Relaxed structures from a DFT study of interstitial H in amorphous In-Zn oxide (In:Zn = 1:5)

They can include metastable forms and reference structures, such as a clean host or a free molecule. Learned potentials proposed many of the starting structures, and made any amorphous part.

A periodic cell (HIn12O78Zn60, charge -1), relaxed in r2SCAN:
151
Lattice="12.3083 0 0 0 12.3083 0 0 0 12.3083" pbc="T T T"
O 5.569 7.019 0.032
Zn 9.808 8.268 0.033
O 0.403 0.24 0.149
O 2.823 4.978 0.079
Zn 7.475 6.198 0.219
Zn 6.194 12.301 0.227
Zn 8.521 10.917 0.253
O 9.585 5.547 0.376
Zn 6.317 2.877 0.581
Zn 9.394 1.886 0.827
O 3.025 1.456 1.009
O 0.387 6.923 0.962
Zn 3.261 10.158 1.005
Zn 11.206 11.638 0.989
O 3.152 8.084 1.086
O 4.918 3.95 1.349
O 4.928 10.987 1.295
Zn 3.054 3.368 1.418
In 0.688 8.887 1.601
O 7.931 2.842 1.665
In 2.295 6.18 1.705
Zn 1.395 0.519 1.788
Zn 4.981 7.66 1.762
In 11.104 5.974 1.907
O 6.091 0.933 2.03
Zn 8.662 4.541 1.951
O 9.864 7.825 1.954
O 10.371 0.764 2.114
O 8.309 10.659 2.192
O 7.322 5.897 2.323
O 11.753 10.307 2.366
In 4.194 0.333 2.511
O 1.806 4.323 2.516
Zn 6.408 10.551 2.496
O 2.492 11.261 2.516
O 10.382 4.116 2.745
Zn 5.555 4.979 2.859
Zn 7.984 7.628 2.911
O 6.238 8.601 2.889
Zn 9.914 9.542 2.946
O 4.122 6.33 3.003
Zn 11.269 2.245 3.096
Zn 9.035 12.174 3.197
Zn 6.952 2.172 3.252
O 1.539 8.294 3.427
O 0.502 1.002 3.46
O 12.038 5.869 3.848
Zn 11.975 11.511 3.96
Zn 2.257 10.08 4.081
O 5.896 3.551 4.165
O 3.663 1.197 4.345
Zn 1.367 4.562 4.327
O 10.159 11.009 4.345
O 8.09 1.042 4.365
Zn 3.177 7.271 4.396
O 5.69 11.147 4.442
O 8.78 8.472 4.513
Zn 10.648 4.699 4.627
Zn 5.641 9.134 4.654
Zn 0.417 7.391 4.774
O 3.664 9.058 4.946
O 10.9 2.747 4.986
O 1.119 11.187 5.228
In 1.732 0.986 5.291
Zn 4.636 2.51 5.382
O 2.008 6.124 5.424
Zn 7.105 12.107 5.479
Zn 9.244 2.02 5.566
O 1.52 3.105 5.556
Zn 4.418 11.946 5.715
Zn 8.377 7.192 5.832
Zn 6.382 4.371 5.858
O 11.801 8.651 5.87
O 9.964 5.863 5.984
In 9.844 9.755 5.983
O 7.994 3.352 6.312
O 5.779 1.084 6.422
H 3.07 0.01 6.539
Zn 12.151 2.78 6.481
O 5.865 8.555 6.467
O 7.192 5.931 6.62
O 8.068 10.884 6.638
O 4.519 4.017 6.657
Zn 0.569 10.087 6.832
Zn 2.901 5.164 6.877
Zn 3.874 9.017 6.891
Zn 11.015 7.238 6.994
O 11.125 10.999 7.223
O 0.788 1.241 7.383
O 9.213 1.277 7.379
O 9.301 8.134 7.433
In 8.965 4.751 7.467
Zn 5.809 6.937 7.498
Zn 7.281 1.911 7.586
Zn 6.614 9.962 7.572
O 10.933 3.765 7.703
O 3.713 6.943 7.682
O 2.186 9.449 7.826
O 4.788 10.81 7.811
Zn 9.391 11.76 7.856
O 0.082 6.796 8.19
Zn 5.012 0.419 8.275
Zn 1.84 7.61 8.333
O 1.835 4.266 8.352
Zn 12.285 4.882 8.432
Zn 12.176 12.202 8.488
Zn 1.955 2.264 8.564
Zn 4.678 3.598 8.618
Zn 10.256 2.253 8.679
O 6.604 3.4 8.813
O 3.846 1.819 8.959
O 6.806 0.521 9.081
O 7.255 9.35 9.281
Zn 3.424 10.355 9.251
O 8.997 5.551 9.407
O 6.332 6.802 9.383
In 8.681 7.729 9.438
Zn 4.269 6.791 9.605
O 0.25 10.728 9.656
O 9.41 11.34 9.724
O 11.403 1.179 9.804
Zn 7.006 5.019 9.83
Zn 7.461 11.222 9.916
O 4.134 4.895 10.032
O 8.99 2.677 10.164
Zn 7.072 2.102 10.294
O 1.804 6.976 10.273
Zn 12.1 6.996 10.262
O 4.139 8.712 10.263
Zn 10.874 10.137 10.3
O 12.033 4.999 10.437
In 1.982 4.731 10.518
O 10.602 8.142 10.462
O 3.095 11.698 10.608
Zn 9.697 0.744 10.688
O 1.769 2.53 10.658
In 6.153 8.639 11.019
In 3.519 1.359 11.111
In 10.086 4.308 11.069
Zn 1.244 11.325 11.147
Zn 0.051 1.917 11.412
O 5.585 1.61 11.543
O 8.083 7.81 11.536
Zn 2.646 8.225 11.481
O 6.821 4.519 11.68
O 6.79 10.612 11.666
Zn 4.839 5.13 11.971
O 8.382 0.542 12.084
O 10.304 10.252 12.24
O 10.898 2.796 12.294
O 1.618 9.761 12.26

A periodic cell (HIn12O78Zn60, charge -1), relaxed in HSE06:
151
Lattice="12.3083 0 0 0 12.3083 0 0 0 12.3083" pbc="T T T"
O 5.562 7.026 0.019
Zn 9.798 8.265 0.025
O 2.811 4.981 0.067
O 0.399 0.233 0.152
Zn 7.459 6.192 0.211
Zn 6.176 12.299 0.217
Zn 8.511 10.928 0.262
O 9.609 5.544 0.365
Zn 6.294 2.856 0.608
Zn 9.378 1.876 0.835
O 3.016 1.462 1.004
O 0.395 6.928 0.996
Zn 3.273 10.158 1.02
Zn 11.208 11.626 0.993
O 3.153 8.084 1.097
O 4.906 3.962 1.345
O 4.935 11.007 1.308
Zn 3.045 3.375 1.406
In 0.707 8.884 1.611
O 7.929 2.849 1.672
In 2.305 6.175 1.689
Zn 1.397 0.516 1.785
Zn 4.988 7.645 1.761
Zn 8.671 4.545 1.925
In 11.106 5.984 1.913
O 9.862 7.816 1.948
O 6.062 0.981 2.011
O 10.368 0.76 2.114
O 8.305 10.663 2.198
O 7.324 5.9 2.308
O 11.762 10.291 2.36
In 4.187 0.356 2.491
O 1.812 4.34 2.51
Zn 6.406 10.541 2.51
O 2.508 11.269 2.519
O 10.386 4.137 2.736
Zn 5.559 4.973 2.857
Zn 7.982 7.629 2.909
O 6.232 8.597 2.897
Zn 9.916 9.535 2.944
O 4.118 6.326 2.995
Zn 11.266 2.24 3.1
Zn 9.052 12.164 3.21
Zn 6.962 2.17 3.259
O 1.543 8.312 3.434
O 0.503 0.995 3.461
O 12.034 5.873 3.847
Zn 11.984 11.501 3.955
Zn 2.267 10.088 4.085
O 5.907 3.557 4.175
O 3.666 1.197 4.332
Zn 1.38 4.568 4.323
O 10.171 10.994 4.348
O 8.096 1.036 4.369
Zn 3.175 7.278 4.382
O 5.708 11.145 4.443
O 8.792 8.466 4.512
Zn 10.65 4.706 4.62
Zn 5.636 9.14 4.664
Zn 0.425 7.39 4.765
O 10.885 2.752 4.977
O 3.666 9.058 4.954
O 1.127 11.193 5.228
In 1.738 0.984 5.282
Zn 4.641 2.514 5.374
O 2.019 6.123 5.418
O 1.509 3.087 5.532
Zn 7.114 12.104 5.487
Zn 9.235 2.026 5.577
Zn 4.429 11.969 5.691
Zn 8.398 7.197 5.846
Zn 6.384 4.366 5.879
O 11.8 8.645 5.868
O 9.974 5.868 5.989
In 9.849 9.752 5.981
O 8.003 3.361 6.338
O 5.785 1.083 6.423
H 3.066 0.019 6.527
Zn 12.146 2.763 6.465
O 5.866 8.554 6.472
O 7.2 5.935 6.613
O 8.075 10.871 6.637
O 4.519 4.015 6.66
Zn 0.569 10.084 6.822
Zn 2.911 5.177 6.882
Zn 3.874 9.023 6.898
Zn 11.018 7.251 7.005
O 11.12 10.99 7.222
O 0.788 1.238 7.374
O 9.21 1.274 7.383
O 9.306 8.142 7.442
In 8.979 4.766 7.458
Zn 5.82 6.937 7.496
Zn 7.286 1.915 7.603
Zn 6.617 9.953 7.578
O 10.938 3.77 7.689
O 3.713 6.946 7.689
O 2.182 9.449 7.835
O 4.788 10.806 7.823
Zn 9.388 11.755 7.852
O 0.084 6.792 8.193
Zn 5.02 0.418 8.272
O 1.836 4.266 8.354
Zn 12.287 4.878 8.437
Zn 1.842 7.614 8.351
Zn 12.16 12.206 8.49
Zn 1.953 2.263 8.559
Zn 4.669 3.588 8.624
Zn 10.248 2.27 8.671
O 6.589 3.394 8.821
O 3.838 1.808 8.96
O 6.807 0.516 9.089
O 7.265 9.341 9.287
Zn 3.433 10.355 9.261
O 8.996 5.557 9.387
O 6.327 6.796 9.381
In 8.684 7.725 9.439
Zn 4.277 6.788 9.603
O 0.238 10.74 9.668
O 9.407 11.353 9.725
O 11.393 1.192 9.792
Zn 7.018 5.012 9.829
Zn 7.466 11.217 9.934
O 4.123 4.893 10.034
O 8.987 2.698 10.156
Zn 12.091 6.986 10.25
Zn 7.055 2.104 10.298
O 1.8 6.972 10.283
O 4.146 8.71 10.275
Zn 10.863 10.14 10.304
O 12.028 4.99 10.437
In 1.984 4.73 10.511
O 10.595 8.14 10.454
O 3.091 11.704 10.616
Zn 9.681 0.763 10.672
O 1.772 2.534 10.662
In 6.161 8.631 11.008
In 3.507 1.357 11.101
In 10.094 4.298 11.077
Zn 1.245 11.311 11.156
Zn 0.046 1.903 11.404
O 5.56 1.608 11.541
O 8.078 7.795 11.523
Zn 2.65 8.221 11.488
O 6.818 4.509 11.678
O 6.782 10.596 11.672
Zn 4.841 5.122 11.963
O 8.368 0.546 12.075
O 10.286 10.251 12.244
O 10.88 2.774 12.278
O 1.627 9.755 12.277

A periodic cell (HIn12O78Zn60, charge +1), relaxed in r2SCAN:
151
Lattice="12.3083 0 0 0 12.3083 0 0 0 12.3083" pbc="T T T"
O 10.901 2.802 0.003
O 5.528 7.022 0.005
Zn 9.769 8.236 0.046
O 0.401 0.234 0.112
O 2.822 4.934 0.064
Zn 7.44 6.19 0.211
Zn 8.521 10.959 0.309
Zn 6.113 12.284 0.282
O 9.562 5.554 0.372
Zn 6.302 2.862 0.571
Zn 9.391 1.88 0.823
O 0.372 6.913 0.957
Zn 3.252 10.145 1.023
Zn 11.223 11.646 1.002
O 3.068 1.414 1.06
O 3.112 8.075 1.092
O 4.912 3.939 1.337
O 4.917 10.954 1.343
Zn 3.059 3.337 1.416
In 0.696 8.869 1.594
Zn 1.417 0.521 1.733
O 7.915 2.815 1.654
In 2.275 6.135 1.662
Zn 4.954 7.628 1.753
Zn 8.638 4.522 1.933
In 11.084 5.967 1.897
O 9.842 7.812 1.965
O 10.378 0.763 2.111
O 6.017 0.951 2.072
O 8.336 10.661 2.233
O 7.286 5.862 2.315
O 11.761 10.296 2.373
O 1.782 4.282 2.497
Zn 6.439 10.48 2.479
O 2.477 11.268 2.532
In 4.199 0.245 2.652
O 10.355 4.12 2.75
Zn 5.52 4.945 2.867
Zn 7.977 7.59 2.88
O 6.23 8.548 2.878
Zn 9.927 9.539 2.937
O 4.083 6.301 2.98
Zn 11.26 2.279 3.053
Zn 9.074 12.176 3.223
Zn 6.947 2.176 3.251
O 0.494 1.003 3.402
O 1.505 8.339 3.458
O 12.028 5.881 3.836
Zn 12.012 11.502 3.927
Zn 2.262 10.093 4.073
O 5.807 3.481 4.176
Zn 1.361 4.625 4.296
Zn 3.139 7.288 4.333
O 8.123 1.073 4.353
O 10.205 11.025 4.402
O 5.76 11.112 4.381
O 8.739 8.472 4.493
Zn 10.649 4.705 4.623
Zn 5.669 9.095 4.646
O 3.645 0.872 4.715
Zn 0.381 7.401 4.774
O 3.676 9.072 4.918
O 10.972 2.754 4.978
In 1.601 1.082 5.224
O 1.176 11.254 5.272
O 1.995 6.161 5.426
Zn 7.132 12.131 5.417
Zn 9.292 2.06 5.53
Zn 4.651 2.43 5.483
O 1.553 3.167 5.542
Zn 6.367 4.361 5.817
Zn 8.386 7.157 5.792
Zn 4.559 11.772 5.818
O 11.771 8.685 5.872
In 9.746 9.726 5.947
O 9.974 5.879 5.982
O 8.015 3.373 6.27
O 5.833 1.073 6.451
Zn 12.198 2.889 6.503
O 5.82 8.574 6.494
O 7.179 5.923 6.572
O 8.024 10.885 6.624
O 4.518 4.005 6.671
Zn 0.68 10.011 6.714
Zn 2.894 5.146 6.845
Zn 3.821 8.832 6.843
Zn 10.999 7.254 7.01
O 0.882 1.244 7.349
O 9.262 1.296 7.339
O 11.105 10.917 7.335
O 9.28 8.16 7.43
In 8.959 4.764 7.458
Zn 5.835 6.923 7.49
Zn 7.324 1.961 7.559
Zn 6.548 9.986 7.582
O 4.665 10.976 7.624
O 10.943 3.788 7.697
O 3.71 6.92 7.683
O 2.197 9.413 7.805
Zn 9.153 11.824 7.909
H 11.138 10.378 8.145
O 0.054 6.837 8.218
Zn 5.104 0.5 8.338
O 1.808 4.286 8.341
Zn 1.837 7.569 8.37
Zn 12.26 4.925 8.461
Zn 0.016 0.006 8.562
Zn 2 2.313 8.576
Zn 4.709 3.633 8.629
Zn 10.267 2.274 8.667
O 6.631 3.381 8.817
O 3.877 1.844 8.964
O 6.909 0.49 9.066
Zn 3.387 10.366 9.177
O 7.198 9.403 9.286
O 9.003 5.562 9.392
O 6.367 6.805 9.363
In 8.635 7.738 9.437
Zn 4.305 6.807 9.605
O 0.195 10.729 9.617
O 9.451 11.334 9.717
O 11.443 1.231 9.796
Zn 7.03 5.011 9.83
O 4.135 4.919 10.019
Zn 7.498 11.223 10.025
O 9.019 2.678 10.156
O 4.136 8.748 10.215
Zn 7.112 2.082 10.308
O 1.792 6.986 10.297
Zn 12.081 7.009 10.308
Zn 10.87 10.138 10.432
In 1.982 4.744 10.508
O 12.032 5.01 10.455
O 10.574 8.152 10.478
O 3.059 11.722 10.511
Zn 9.751 0.758 10.686
O 1.79 2.531 10.66
In 6.13 8.666 11.044
In 3.523 1.353 11.124
In 10.088 4.313 11.076
Zn 1.242 11.311 11.12
Zn 0.069 1.958 11.434
O 5.597 1.572 11.53
O 8.048 7.815 11.531
Zn 2.664 8.243 11.471
O 6.811 4.507 11.669
O 6.782 10.614 11.734
O 8.407 0.544 12.048
Zn 4.832 5.111 11.96
O 1.62 9.777 12.253
O 10.288 10.242 12.302

A periodic cell (HIn12O78Zn60, charge +1), relaxed in HSE06:
151
Lattice="12.3083 0 0 0 12.3083 0 0 0 12.3083" pbc="T T T"
Zn 9.759 8.234 0.036
O 0.396 0.224 0.112
O 2.811 4.942 0.053
Zn 7.422 6.192 0.205
Zn 8.51 10.967 0.318
Zn 6.1 12.283 0.279
O 9.586 5.55 0.363
Zn 6.284 2.86 0.585
Zn 9.373 1.871 0.832
O 0.377 6.92 0.989
Zn 3.26 10.143 1.035
Zn 11.221 11.636 1.005
O 3.056 1.42 1.059
O 3.111 8.078 1.099
O 4.899 3.949 1.332
Zn 3.05 3.347 1.403
O 4.92 10.969 1.354
In 2.282 6.135 1.647
In 0.712 8.869 1.598
Zn 1.411 0.515 1.73
O 7.906 2.822 1.659
Zn 4.96 7.621 1.751
Zn 8.642 4.528 1.909
In 11.084 5.977 1.903
O 9.839 7.805 1.958
O 10.374 0.76 2.112
O 5.998 0.964 2.079
O 8.332 10.666 2.24
O 7.286 5.87 2.299
O 11.769 10.284 2.367
O 1.788 4.302 2.489
Zn 6.433 10.486 2.504
O 2.488 11.275 2.534
In 4.184 0.267 2.629
O 10.355 4.14 2.74
Zn 5.521 4.94 2.862
Zn 7.972 7.596 2.877
O 6.225 8.552 2.886
Zn 9.926 9.535 2.931
O 4.079 6.3 2.967
Zn 11.252 2.276 3.056
Zn 9.09 12.166 3.237
Zn 6.953 2.17 3.258
O 0.491 0.994 3.405
O 1.508 8.354 3.459
O 12.025 5.884 3.833
Zn 12.018 11.488 3.925
Zn 2.276 10.097 4.074
O 5.819 3.489 4.184
Zn 1.37 4.626 4.29
Zn 3.137 7.29 4.317
O 8.131 1.067 4.359
O 10.216 11.007 4.406
O 5.781 11.103 4.405
O 8.753 8.463 4.495
Zn 10.65 4.711 4.616
O 3.642 0.873 4.701
Zn 5.666 9.097 4.657
Zn 0.391 7.399 4.764
O 3.678 9.065 4.923
O 10.953 2.76 4.97
In 1.606 1.077 5.21
O 1.186 11.256 5.269
O 2.006 6.157 5.417
Zn 7.146 12.128 5.432
Zn 9.282 2.063 5.547
Zn 4.657 2.431 5.473
O 1.538 3.146 5.517
Zn 6.37 4.353 5.838
Zn 8.408 7.157 5.804
Zn 4.572 11.783 5.813
O 11.775 8.677 5.873
In 9.753 9.715 5.944
O 9.986 5.881 5.989
O 8.022 3.379 6.302
O 5.835 1.073 6.452
Zn 12.189 2.868 6.487
O 5.819 8.574 6.504
O 7.187 5.925 6.563
O 8.044 10.873 6.628
O 4.517 3.999 6.675
Zn 0.684 10.007 6.703
Zn 2.904 5.157 6.849
Zn 3.82 8.823 6.845
Zn 11.003 7.265 7.023
O 0.887 1.241 7.336
O 9.26 1.293 7.35
O 11.107 10.908 7.332
In 8.973 4.778 7.45
O 9.284 8.164 7.437
Zn 5.85 6.923 7.488
Zn 7.327 1.96 7.58
Zn 6.557 9.982 7.583
O 4.668 10.981 7.626
O 10.949 3.792 7.685
O 3.709 6.921 7.69
O 2.196 9.413 7.808
Zn 9.177 11.816 7.902
H 11.17 10.391 8.149
O 0.058 6.829 8.222
Zn 5.107 0.501 8.335
O 1.811 4.286 8.344
Zn 1.837 7.576 8.387
Zn 12.264 4.918 8.467
Zn -0.001 0.019 8.563
Zn 2 2.315 8.57
Zn 4.701 3.625 8.636
Zn 10.256 2.296 8.666
O 6.617 3.372 8.83
O 3.869 1.836 8.967
O 6.903 0.489 9.077
Zn 3.4 10.37 9.177
O 7.208 9.396 9.29
O 9.002 5.566 9.373
O 6.367 6.799 9.359
In 8.633 7.73 9.437
Zn 4.318 6.807 9.602
O 0.172 10.738 9.616
O 9.446 11.35 9.72
O 11.435 1.247 9.785
Zn 7.044 5.003 9.829
O 4.126 4.921 10.02
Zn 7.502 11.221 10.034
O 9.015 2.699 10.156
O 4.144 8.751 10.222
Zn 7.097 2.079 10.313
O 1.788 6.984 10.305
Zn 12.072 6.999 10.294
Zn 10.848 10.138 10.432
In 1.985 4.746 10.502
O 12.028 5 10.457
O 10.564 8.15 10.467
O 3.046 11.73 10.508
Zn 9.736 0.778 10.676
O 1.795 2.536 10.666
In 6.138 8.666 11.034
In 3.512 1.35 11.113
In 10.1 4.302 11.089
Zn 1.236 11.294 11.119
Zn 0.067 1.944 11.428
O 5.571 1.57 11.538
O 8.043 7.804 11.519
Zn 2.67 8.241 11.474
O 6.806 4.506 11.67
O 6.775 10.604 11.736
O 8.392 0.548 12.043
Zn 4.831 5.112 11.953
O 10.886 2.778 12.298
O 5.519 7.037 12.299
O 1.626 9.772 12.264
O 10.271 10.241 12.303

A periodic cell (HIn12O78Zn60, charge +1), relaxed in r2SCAN:
151
Lattice="12.3083 0 0 0 12.3083 0 0 0 12.3083" pbc="T T T"
O 10.904 2.829 0.019
Zn 9.876 8.265 0.034
O 0.437 0.247 0.126
O 2.818 4.858 0.115
O 5.536 7.03 0.095
Zn 8.525 10.89 0.191
Zn 6.231 0.029 0.283
Zn 7.447 6.192 0.291
O 9.576 5.553 0.415
Zn 3.298 10.608 0.558
Zn 6.309 2.913 0.658
Zn 9.39 1.881 0.804
Zn 11.251 11.621 0.962
O 3.103 1.453 1.149
O 0.415 6.955 1.096
O 3.031 8.014 1.115
O 4.979 11.015 1.292
O 4.933 4.014 1.418
Zn 3.109 3.349 1.539
In 0.996 8.918 1.63
O 7.955 2.828 1.699
In 2.304 6.096 1.703
Zn 1.442 0.557 1.757
Zn 4.864 7.697 1.795
In 11.094 6.003 1.908
Zn 8.664 4.537 1.98
O 9.838 7.831 1.968
O 10.399 0.758 2.074
O 6.033 1.008 2.097
O 8.332 10.65 2.138
O 11.895 10.276 2.287
O 7.32 5.875 2.392
Zn 6.45 10.434 2.41
O 2.52 11.264 2.446
O 1.812 4.292 2.602
In 4.265 0.206 2.705
O 10.396 4.147 2.778
Zn 10.01 9.582 2.78
Zn 5.536 5.023 2.941
Zn 7.976 7.635 2.906
O 6.191 8.562 2.901
Zn 11.238 2.287 3.047
O 4.077 6.358 3.109
Zn 9.028 12.192 3.131
Zn 6.974 2.198 3.291
O 0.5 1.07 3.398
O 1.599 8.383 3.594
Zn 12.044 11.523 3.835
O 11.986 5.918 3.911
Zn 2.371 10.179 4.067
O 5.799 3.481 4.205
O 10.223 11.002 4.185
Zn 1.233 4.724 4.326
O 8.117 1.027 4.364
O 5.675 11.142 4.366
Zn 3.156 7.317 4.507
O 8.644 8.479 4.543
Zn 0.22 7.564 4.627
O 3.606 0.853 4.74
Zn 10.578 4.705 4.663
Zn 5.659 9.116 4.671
O 10.923 2.746 4.992
O 3.689 9.152 5.122
In 1.569 1.098 5.239
O 1.166 11.28 5.201
Zn 7.087 12.084 5.413
Zn 4.723 2.326 5.459
Zn 9.255 2.018 5.572
O 1.489 3.242 5.573
O 2.029 6.148 5.644
Zn 8.305 7.135 5.799
O 11.595 8.665 5.819
In 9.797 9.806 5.81
Zn 6.311 4.341 5.864
Zn 4.474 11.706 5.864
O 9.88 5.859 6.02
H 2.256 9.137 6.222
O 7.947 3.326 6.289
O 5.796 0.959 6.492
Zn 12.105 2.826 6.539
O 5.985 8.582 6.495
Zn 2.679 4.522 6.65
O 7.118 5.892 6.637
O 8.132 10.925 6.561
O 4.487 3.843 6.709
Zn 0.343 10.175 6.708
Zn 10.899 7.266 7.013
O 1.895 9.117 7.132
O 11.055 11.119 7.115
Zn 4.124 9.086 7.156
O 0.841 1.26 7.332
O 9.206 1.312 7.401
In 8.872 4.719 7.495
Zn 1.849 7.127 7.469
O 9.149 8.185 7.454
Zn 7.328 9.454 7.475
Zn 7.295 1.909 7.617
Zn 5.778 6.892 7.551
O 10.869 3.776 7.718
O 3.817 7.197 7.712
O 4.259 11.01 7.746
Zn 9.362 11.794 7.855
O 0.057 6.771 8.1
Zn 5.063 0.488 8.354
O 1.735 4.178 8.374
Zn 12.131 12.244 8.428
Zn 12.203 4.879 8.493
Zn 1.912 2.205 8.688
Zn 10.228 2.276 8.725
Zn 4.668 3.584 8.691
O 6.611 3.403 8.837
O 6.824 0.515 9.128
O 3.816 1.78 9.059
O 7.333 9.321 9.341
O 8.965 5.53 9.429
O 6.24 6.823 9.458
In 8.761 7.673 9.536
O 0.302 10.736 9.533
Zn 4.059 6.817 9.611
Zn 3.753 10.567 9.589
O 9.438 11.336 9.708
O 11.424 1.187 9.795
Zn 6.935 5.052 9.877
Zn 7.469 11.198 9.924
O 4.1 4.887 10.043
Zn 12.28 7.1 10.138
O 9.004 2.677 10.222
Zn 7.092 2.129 10.348
O 1.933 6.909 10.269
O 4.166 8.839 10.326
Zn 10.919 10.139 10.266
O 10.694 8.139 10.445
O 12.029 5.066 10.46
In 1.953 4.721 10.553
Zn 9.695 0.731 10.686
O 1.758 2.511 10.718
In 6.181 8.569 11.037
O 3.193 11.722 11.006
In 10.095 4.344 11.1
Zn 1.172 11.345 11.08
In 3.547 1.475 11.262
Zn 0.024 1.933 11.445
Zn 2.651 8.2 11.495
O 5.617 1.652 11.594
O 8.122 7.779 11.592
O 6.802 4.531 11.719
O 6.77 10.597 11.657
Zn 4.82 5.139 11.993
O 8.364 0.535 12.081
O 1.663 9.79 12.16
O 10.325 10.257 12.206

A periodic cell (HIn12O78Zn60, charge +1), relaxed in HSE06:
151
Lattice="12.3083 0 0 0 12.3083 0 0 0 12.3083" pbc="T T T"
O 10.889 2.811 0.001
Zn 9.866 8.255 0.028
O 0.432 0.247 0.13
O 2.806 4.859 0.109
O 5.524 7.044 0.087
Zn 8.513 10.896 0.2
Zn 6.224 0.032 0.28
Zn 7.422 6.196 0.291
O 9.602 5.551 0.405
Zn 3.305 10.633 0.562
Zn 6.294 2.914 0.671
Zn 9.377 1.875 0.809
Zn 11.251 11.617 0.961
O 3.098 1.462 1.143
O 0.414 6.955 1.122
O 3.022 8.004 1.125
O 4.986 11.037 1.302
O 4.923 4.025 1.417
Zn 3.102 3.36 1.531
In 1.002 8.909 1.625
O 7.95 2.836 1.701
In 2.307 6.094 1.69
Zn 1.442 0.566 1.756
Zn 4.865 7.69 1.798
In 11.093 6.006 1.91
Zn 8.668 4.543 1.953
O 9.842 7.827 1.968
O 10.398 0.76 2.076
O 6.019 1.025 2.109
O 8.326 10.659 2.144
O 11.91 10.269 2.275
O 7.324 5.884 2.379
Zn 6.443 10.443 2.437
O 2.537 11.285 2.449
O 1.816 4.311 2.599
In 4.257 0.231 2.69
O 10.394 4.166 2.771
Zn 10.015 9.591 2.753
Zn 5.537 5.019 2.943
Zn 7.972 7.644 2.91
O 6.186 8.568 2.907
Zn 11.232 2.291 3.053
O 4.074 6.357 3.105
Zn 9.041 12.189 3.143
Zn 6.984 2.199 3.298
O 0.502 1.075 3.403
O 1.594 8.396 3.589
Zn 12.053 11.523 3.821
O 11.983 5.92 3.909
Zn 2.378 10.181 4.057
O 5.816 3.49 4.221
O 10.237 10.988 4.178
Zn 1.244 4.735 4.324
O 8.125 1.025 4.372
O 5.69 11.136 4.386
Zn 3.148 7.317 4.499
Zn 0.197 7.582 4.587
O 8.642 8.473 4.554
O 3.606 0.857 4.733
Zn 10.58 4.71 4.658
Zn 5.662 9.119 4.683
O 10.911 2.753 4.989
O 3.688 9.15 5.12
In 1.577 1.098 5.229
O 1.176 11.29 5.186
Zn 7.098 12.084 5.425
Zn 4.733 2.324 5.453
Zn 9.249 2.023 5.589
O 1.487 3.231 5.559
O 2.047 6.133 5.644
Zn 8.316 7.134 5.819
O 11.58 8.661 5.805
In 9.797 9.805 5.795
Zn 6.312 4.332 5.898
Zn 4.484 11.718 5.865
O 9.886 5.861 6.024
H 2.274 9.14 6.212
O 7.956 3.333 6.323
O 5.799 0.956 6.495
Zn 12.105 2.815 6.528
O 5.99 8.586 6.506
Zn 2.677 4.502 6.645
O 7.12 5.893 6.647
O 8.149 10.912 6.558
O 4.485 3.827 6.716
Zn 0.344 10.172 6.665
Zn 10.903 7.275 7.016
O 1.892 9.117 7.108
Zn 4.129 9.086 7.148
O 11.061 11.106 7.11
O 0.848 1.251 7.315
O 9.206 1.306 7.41
Zn 1.849 7.134 7.445
In 8.887 4.736 7.49
O 9.153 8.179 7.47
Zn 7.351 9.442 7.478
Zn 7.301 1.909 7.641
Zn 5.784 6.902 7.561
O 10.876 3.78 7.708
O 3.815 7.204 7.715
O 4.252 11.01 7.753
Zn 9.375 11.787 7.848
O 0.061 6.767 8.097
Zn 5.064 0.484 8.352
O 1.737 4.17 8.375
Zn 12.127 12.238 8.427
Zn 12.21 4.876 8.495
Zn 1.911 2.201 8.686
Zn 10.225 2.291 8.72
Zn 4.657 3.571 8.703
O 6.593 3.393 8.853
O 6.819 0.505 9.138
O 3.809 1.765 9.067
O 7.345 9.304 9.345
O 8.961 5.534 9.416
O 6.22 6.815 9.468
In 8.768 7.667 9.543
Zn 4.051 6.812 9.605
Zn 3.744 10.561 9.596
O 0.293 10.746 9.552
O 9.435 11.342 9.706
O 11.419 1.194 9.778
Zn 6.941 5.046 9.877
Zn 7.475 11.187 9.935
O 4.086 4.881 10.047
Zn 12.28 7.088 10.129
O 9.002 2.692 10.216
O 1.933 6.899 10.291
O 4.171 8.843 10.336
Zn 10.908 10.138 10.271
Zn 7.08 2.123 10.354
O 10.69 8.135 10.439
O 12.027 5.054 10.457
In 1.955 4.719 10.55
Zn 9.682 0.743 10.667
O 1.764 2.513 10.722
In 6.184 8.56 11.024
O 3.191 11.729 11.009
In 10.103 4.335 11.105
Zn 1.175 11.336 11.096
In 3.54 1.472 11.258
Zn 0.02 1.923 11.432
Zn 2.663 8.199 11.502
O 5.599 1.654 11.602
O 8.116 7.765 11.583
O 6.795 4.532 11.721
O 6.764 10.581 11.658
Zn 4.816 5.141 11.989
O 8.356 0.536 12.073
O 1.679 9.789 12.176
O 10.31 10.252 12.215
